Relaxed structures from a DFT study of these cases:
- MoCl5 adsorbed on a full inhibitor layer of butanethiol (bound by BuSH + OH* → C4H9S* + H2O; 3.1 per nm²) on amorphous Ta2O5 with 4.7 OH per nm²
- the reaction [C4H9S]* + MoCl5 → Cl* + [C4H9S]MoCl4 at a full inhibitor layer of butanethiol (bound by BuSH + OH* → C4H9S* + H2O; 3.1 per nm²) on amorphous Ta2O5 with 4.7 OH per nm²
- the reaction MoCl5 → MoCl4* + Cl* at a full inhibitor layer of butanethiol (bound by BuSH + OH* → C4H9S* + H2O; 3.1 per nm²) on amorphous Ta2O5 with 4.7 OH per nm²
- the reaction O-H* + MoCl5 → O-MoCl4* + HCl at a full inhibitor layer of butanethiol (bound by BuSH + OH* → C4H9S* + H2O; 3.1 per nm²) on amorphous Ta2O5 with 4.7 OH per nm²
- MoCl5 adsorbed on a full inhibitor layer of butanethiol (bound by BuSH + OH* → C4H9S* + H2O; 3.1 per nm²), less one molecule per cell, on amorphous Ta2O5 with 4.7 OH per nm²
- the reaction [C4H9S]* + MoCl5 → Cl* + [C4H9S]MoCl4 at a full inhibitor layer of butanethiol (bound by BuSH + OH* → C4H9S* + H2O; 3.1 per nm²), less one molecule per cell, on amorphous Ta2O5 with 4.7 OH per nm²
- the reaction MoCl5 → MoCl4* + Cl* at a full inhibitor layer of butanethiol (bound by BuSH + OH* → C4H9S* + H2O; 3.1 per nm²), less one molecule per cell, on amorphous Ta2O5 with 4.7 OH per nm²
- the reaction O-H* + MoCl5 → O-MoCl4* + HCl at a full inhibitor layer of butanethiol (bound by BuSH + OH* → C4H9S* + H2O; 3.1 per nm²), less one molecule per cell, on amorphous Ta2O5 with 4.7 OH per nm²

They can include metastable forms and reference structures, such as a clean host or a free molecule. Learned potentials proposed many of the starting structures, and made any amorphous part.

A slab (C12Cl5H36MoO63S3Ta24, net moment 1 μB), relaxed in r2SCAN+rVV10 with the first 49 atoms held:
144
Lattice="11.1278 0 0 -0.443 11.4116 0 0 0 30" pbc="T T F"
H 3.724 9.519 6
H 2.882 7.387 6.176
O 2.842 9.295 6.318
O 2.924 6.495 6.567
H 0.595 9.244 6.573
H 1.854 0.684 7.546
O 0.745 9.534 7.479
H 6.773 5.905 7.679
O 9.882 7.999 7.74
O 7.698 6.181 7.752
O 4.599 10.291 7.785
O 2.536 0.328 8.125
O 4.84 5.154 8.054
Ta 2.679 9.712 8.248
Ta 3.183 6.081 8.387
O 7.596 0.341 8.471
O 9.711 10.951 8.577
H 5.228 4.593 8.747
O 1.61 5.16 8.701
O 10.525 2.332 8.774
O 10.202 5.142 8.752
Ta 9.133 6.652 8.841
O 3.209 7.957 8.753
Ta 5.841 0.005 9.033
O 1.934 2.64 8.963
Ta 10.502 9.309 9.037
O 4.866 1.625 9.154
Ta 9.224 1.087 9.33
Ta 0.371 3.85 9.551
O 7.918 2.576 9.663
O 1.227 9.525 9.707
Ta 3.028 1.444 9.814
O 8.508 8.423 9.819
O 3.427 10.754 9.916
O -0.254 7.551 10.129
O 3.652 5.793 10.381
O 8.093 5.995 10.474
O 5.946 4.169 10.618
O 5.814 10.594 10.649
Ta 7.89 4.029 10.814
O 9.86 3.814 10.904
O 9.649 0.663 11.041
O 5.704 8.032 10.97
O 10.435 9.963 11.014
O 1.763 1.004 11.234
O 3.557 2.826 11.165
O 1.224 3.877 11.188
Ta 7.494 7.897 11.373
O 2.809 8.551 11.393
Ta 4.323 4.61 11.558
Ta 0.804 8.423 11.566
Ta 4.368 9.513 11.567
Ta -0.218 11.395 12.235
O 1.322 6.804 12.518
O 7.657 9.397 12.497
O 3.817 11.16 12.529
O -0.034 2.02 12.589
O 7.993 3.493 12.565
Ta 1.957 2.718 12.703
O 10.231 8.049 12.725
O 1.007 9.978 12.715
O 2.904 4.618 12.946
O 5.372 5.513 12.895
Ta 10.009 3.583 12.976
O 7.685 6.828 13.036
O 9.915 5.411 13.055
O 4.818 8.893 13.292
O 3.628 2.294 13.593
O 9.699 11.012 13.664
O 1.68 0.874 13.771
O 0.775 3.934 13.836
Ta 3.539 0.409 14.083
Ta 1.713 5.797 14.103
Ta 9.628 7.045 14.138
O 7.361 0.264 14.187
Ta 8.116 10.205 14.196
Ta 6.501 5.891 14.341
O 9.288 3.111 14.708
O 2.951 7.162 14.661
O 0.129 6.611 14.953
O 8.696 8.533 14.997
O 3.059 10.081 14.975
O 6.409 4.154 15.145
Ta 4.147 8.538 15.08
O 8.336 5.709 15.236
O 4.944 0.855 15.394
O 5.591 7.08 15.36
O 6.043 9.683 15.464
H 2.885 2.531 15.705
H 1.167 2.873 15.948
Ta 6.665 0.464 16.02
Ta 8.097 3.81 15.97
S 2.581 4.806 16.242
H 6.372 9.188 16.228
O 8.19 10.979 16.157
C 2.166 3.032 16.354
O 7.403 2.143 16.556
H 8.497 10.465 16.909
H 2.447 0.415 17.009
H 0.803 0.916 17.372
Cl 10.159 3.999 17.352
S 3.797 8.79 17.495
C 1.837 0.976 17.733
C 2.274 2.439 17.745
H 4.251 6.43 17.691
O 5.787 11.195 17.723
H 5.203 10.427 17.92
H 3.308 2.506 18.099
H 5.086 4.019 18.126
S 7.219 4.98 18.164
Cl 9.791 7.018 18.394
C 4.151 7.241 18.413
H 1.657 3.003 18.451
H 6.263 2.881 18.824
C 5.903 3.913 18.848
H 2.068 6.958 18.834
H 5.104 7.372 18.933
C 1.956 0.31 19.097
H 1.164 10.688 19.067
H 2.997 0.298 19.433
C 3.012 6.972 19.387
Mo 9.25 5.076 19.509
H 1.367 0.848 19.845
H 3.134 5.961 19.792
H 3.417 3.768 20.027
Cl 8.726 2.903 20.114
H 2.916 8.99 20.115
C 5.483 4.34 20.243
Cl 0.246 4.672 20.299
H 5.284 5.416 20.258
C 2.942 7.978 20.53
H 4.438 2.509 20.694
C 4.244 3.588 20.72
H 6.306 4.164 20.941
H 0.804 7.846 20.852
H 3.864 7.912 21.122
Cl 8.428 6.144 21.299
C 1.731 7.767 21.428
H 1.743 6.777 21.889
C 3.838 4.015 22.124
H 3.638 5.09 22.158
H 1.694 8.508 22.228
H 2.934 3.497 22.449
H 4.63 3.802 22.846

A slab (C12Cl5H36MoO63S3Ta24, net moment 1 μB), relaxed in r2SCAN+rVV10 with the first 49 atoms held:
144
Lattice="11.1278 0 0 -0.443 11.4116 0 0 0 30" pbc="T T F"
H 3.724 9.519 6
H 2.882 7.387 6.176
O 2.842 9.295 6.318
O 2.924 6.495 6.567
H 0.595 9.244 6.573
H 1.854 0.684 7.546
O 0.745 9.534 7.479
H 6.773 5.905 7.679
O 9.882 7.999 7.74
O 7.698 6.181 7.752
O 4.599 10.291 7.785
O 2.536 0.328 8.125
O 4.84 5.154 8.054
Ta 2.679 9.712 8.248
Ta 3.183 6.081 8.387
O 7.596 0.341 8.471
O 9.711 10.951 8.577
H 5.228 4.593 8.747
O 1.61 5.16 8.701
O 10.525 2.332 8.774
O 10.202 5.142 8.752
Ta 9.133 6.652 8.841
O 3.209 7.957 8.753
Ta 5.841 0.005 9.033
O 1.934 2.64 8.963
Ta 10.502 9.309 9.037
O 4.866 1.625 9.154
Ta 9.224 1.087 9.33
Ta 0.371 3.85 9.551
O 7.918 2.576 9.663
O 1.227 9.525 9.707
Ta 3.028 1.444 9.814
O 8.508 8.423 9.819
O 3.427 10.754 9.916
O -0.254 7.551 10.129
O 3.652 5.793 10.381
O 8.093 5.995 10.474
O 5.946 4.169 10.618
O 5.814 10.594 10.649
Ta 7.89 4.029 10.814
O 9.86 3.814 10.904
O 9.649 0.663 11.041
O 5.704 8.032 10.97
O 10.435 9.963 11.014
O 1.763 1.004 11.234
O 3.557 2.826 11.165
O 1.224 3.877 11.188
Ta 7.494 7.897 11.373
O 2.809 8.551 11.393
Ta 4.323 4.611 11.555
Ta 0.806 8.43 11.56
Ta 4.369 9.517 11.566
Ta -0.215 11.4 12.231
O 1.314 6.791 12.491
O 7.669 9.401 12.482
O 3.805 11.171 12.527
O -0.033 2.024 12.588
O 7.998 3.491 12.565
Ta 1.955 2.723 12.714
O 10.243 8.05 12.73
O 1.01 9.983 12.711
O 2.906 4.618 12.944
O 5.368 5.525 12.882
Ta 10.012 3.585 12.979
O 9.917 5.414 13.048
O 7.684 6.829 13.031
O 4.832 8.926 13.292
O 3.611 2.302 13.63
O 9.707 11.021 13.664
O 1.674 0.876 13.777
O 0.782 3.936 13.848
Ta 3.535 0.409 14.086
Ta 1.716 5.819 14.078
Ta 9.629 7.042 14.136
O 7.354 0.246 14.168
Ta 8.126 10.205 14.183
Ta 6.491 5.894 14.335
O 2.944 7.202 14.595
O 9.306 3.118 14.714
O 0.134 6.604 14.948
O 8.689 8.529 14.974
O 3.035 10.087 15.003
O 6.403 4.149 15.121
Ta 4.144 8.558 15.077
O 8.318 5.71 15.224
O 5.577 7.088 15.344
O 4.948 0.849 15.386
O 6.044 9.67 15.467
Ta 6.671 0.443 16.006
H 3.119 2.596 16.041
H 1.376 2.916 15.957
Ta 8.09 3.813 15.956
O 8.19 10.952 16.149
S 2.695 4.918 16.233
H 6.393 9.172 16.22
O 7.436 2.116 16.505
C 2.296 3.16 16.492
H 8.486 10.411 16.888
H 0.981 1.067 17.419
Cl 10.074 4.182 17.375
S 3.824 8.703 17.501
O 5.772 11.188 17.71
H 2.662 0.691 17.762
H 4.489 6.446 17.949
H 5.164 10.432 17.886
C 2.159 2.781 17.957
Cl 8.832 7.402 18.031
C 1.811 1.3 18.097
H 5.566 2.974 18.127
H 5.872 7.542 18.058
S 7.072 4.769 18.198
C 4.822 7.409 18.336
H 1.381 3.39 18.424
H 3.089 3.004 18.493
C 6.236 3.313 18.921
H 6.989 2.541 19.085
Mo 9.084 5.518 19.4
C 1.423 0.916 19.518
H 0.752 11.263 19.595
Cl 0.165 5.811 19.749
H 0.54 1.475 19.84
C 4.662 7.493 19.846
H 4.635 4.308 19.948
H 4.41 1.763 20.049
H 3.609 7.347 20.112
H 4.619 9.635 20.061
H 2.227 1.137 20.223
C 5.466 3.635 20.185
H 6.225 8.93 20.157
H 5.214 6.649 20.277
C 5.182 8.786 20.462
Cl 8.976 3.536 20.598
C 4.937 2.347 20.812
H 6.108 4.155 20.902
H 5.787 1.734 21.129
Cl 8.094 6.616 21.105
H 3.14 3.197 21.679
C 4.014 2.619 21.991
C 5.08 8.783 21.981
H 4.041 8.675 22.301
H 3.658 1.691 22.439
H 5.646 7.954 22.411
H 5.467 9.709 22.409
H 4.53 3.189 22.767

A slab (C12H36O63S3Ta24), relaxed in r2SCAN+rVV10 with the first 49 atoms held:
138
Lattice="11.1278 0 0 -0.443 11.4116 0 0 0 30" pbc="T T F"
H 3.724 9.519 6
H 2.882 7.387 6.176
O 2.842 9.295 6.318
O 2.924 6.495 6.567
H 0.595 9.244 6.573
H 1.854 0.684 7.546
O 0.745 9.534 7.479
H 6.773 5.905 7.679
O 9.882 7.999 7.74
O 7.698 6.181 7.752
O 4.599 10.291 7.785
O 2.536 0.328 8.125
O 4.84 5.154 8.054
Ta 2.679 9.712 8.248
Ta 3.183 6.081 8.387
O 7.596 0.341 8.471
O 9.711 10.951 8.577
H 5.228 4.593 8.747
O 1.61 5.16 8.701
O 10.525 2.332 8.774
O 10.202 5.142 8.752
Ta 9.133 6.652 8.841
O 3.209 7.957 8.753
Ta 5.841 0.005 9.033
O 1.934 2.64 8.963
Ta 10.502 9.309 9.037
O 4.866 1.625 9.154
Ta 9.224 1.087 9.33
Ta 0.371 3.85 9.551
O 7.918 2.576 9.663
O 1.227 9.525 9.707
Ta 3.028 1.444 9.814
O 8.508 8.423 9.819
O 3.427 10.754 9.916
O -0.254 7.551 10.129
O 3.652 5.793 10.381
O 8.093 5.995 10.474
O 5.946 4.169 10.618
O 5.814 10.594 10.649
Ta 7.89 4.029 10.814
O 9.86 3.814 10.904
O 9.649 0.663 11.041
O 5.704 8.032 10.97
O 10.435 9.963 11.014
O 1.763 1.004 11.234
O 3.557 2.826 11.165
O 1.224 3.877 11.188
Ta 7.494 7.897 11.373
O 2.809 8.551 11.393
Ta 4.317 4.611 11.556
Ta 0.805 8.421 11.564
Ta 4.366 9.516 11.561
Ta -0.219 11.395 12.232
O 1.307 6.809 12.503
O 7.654 9.399 12.492
O 3.792 11.166 12.531
O -0.035 2.026 12.581
O 8.003 3.51 12.586
Ta 1.955 2.72 12.707
O 10.216 8.062 12.712
O 1.006 9.978 12.717
O 2.904 4.616 12.934
O 5.365 5.521 12.883
Ta 10.02 3.589 12.985
O 9.945 5.419 13.021
O 7.686 6.823 13.021
O 4.826 8.925 13.288
O 3.594 2.289 13.648
O 9.696 11.013 13.66
O 1.654 0.866 13.775
O 0.79 3.931 13.846
Ta 3.509 0.393 14.087
Ta 1.703 5.797 14.099
Ta 9.619 7.043 14.111
O 7.351 0.254 14.169
Ta 8.116 10.2 14.188
Ta 6.482 5.898 14.332
O 2.958 7.184 14.59
O 9.396 3.139 14.764
O 0.11 6.61 14.943
O 8.686 8.523 14.992
O 3.024 10.075 15.027
Ta 4.134 8.548 15.061
O 6.317 4.221 15.229
O 8.331 5.678 15.182
O 5.603 7.125 15.321
O 4.918 0.829 15.394
O 6.048 9.684 15.448
H 1.945 2.666 15.682
Ta 8.056 3.784 15.897
Ta 6.641 0.431 15.994
O 8.192 10.976 16.145
S 2.618 4.925 16.203
H 6.369 9.177 16.206
O 7.375 2.115 16.492
C 1.917 3.281 16.581
H 0.866 3.406 16.852
H 8.488 10.44 16.886
H 2.442 0.577 16.975
H 3.759 2.605 17.457
S 3.932 8.594 17.515
C 2.689 2.592 17.694
H 4.524 6.274 17.695
O 5.8 11.15 17.713
C 2.231 1.15 17.888
H 5.228 10.366 17.888
H 1.141 1.124 18.009
S 8.795 4.527 18.01
H 5.929 7.307 18.006
C 4.865 7.17 18.215
H 2.566 3.154 18.628
H 8.347 2.259 18.75
H 6.144 3.517 18.812
H 3.994 0.523 18.975
C 2.907 0.471 19.071
H 2.188 10.83 19.142
C 8.239 3.241 19.209
C 6.817 3.49 19.677
C 4.622 7.06 19.711
H 3.547 6.961 19.896
H 2.631 0.961 20.008
H 8.943 3.314 20.041
H 5.081 6.123 20.049
H 6.282 1.462 20.144
H 6.765 4.48 20.141
H 4.718 9.152 20.196
H 6.257 8.317 20.308
H 4.241 2.935 20.46
C 5.186 8.218 20.523
C 6.336 2.427 20.66
C 4.979 2.785 21.25
H 7.071 2.311 21.464
H 5.038 3.711 21.828
H 4.607 2 21.909
C 4.974 8.035 22.019
H 3.91 7.956 22.254
H 5.458 7.122 22.376
H 5.38 8.872 22.589
